Relaxed crystal structures

Fe2CoSi (F-43m), relaxed in PBE:
{"group": "F-43m", "cell": {"a": 5.603}, "sites": [["Si", "4a", 0, 0, 0], ["Fe", "4b", 0.5, 0.5, 0.5], ["Fe", "4c", 0.25, 0.25, 0.25], ["Co", "4d", 0.75, 0.75, 0.75]]}

MnFe3Co2Si2 (P-4m2), relaxed in PBE:
{"group": "P-4m2", "cell": {"a": 3.965, "c": 5.59}, "sites": [["Si", "1a", 0, 0, 0], ["Si", "1c", 0.5, 0.5, 0.5], ["Mn", "1b", 0.5, 0.5, 0], ["Fe", "1d", 0, 0, 0.5], ["Fe", "2g", 0, 0.5, 0.2512], ["Co", "2g", 0, 0.5, 0.7483]]}

Mn3Fe4Co2Si3 (Imm2), relaxed in PBE:
{"group": "Imm2", "cell": {"a": 3.958, "b": 11.874, "c": 5.591}, "sites": [["Si", "2a", 0, 0, 0], ["Si", "4d", 0, 0.3333, 0.0011], ["Mn", "2a", 0, 0, 0.5016], ["Mn", "4d", 0, 0.3329, 0.5002], ["Fe", "2b", 0, 0.5, 0.2526], ["Fe", "4d", 0, 0.1651, 0.2497], ["Fe", "2b", 0, 0.5, 0.7519], ["Co", "4d", 0, 0.167, 0.7504]]}
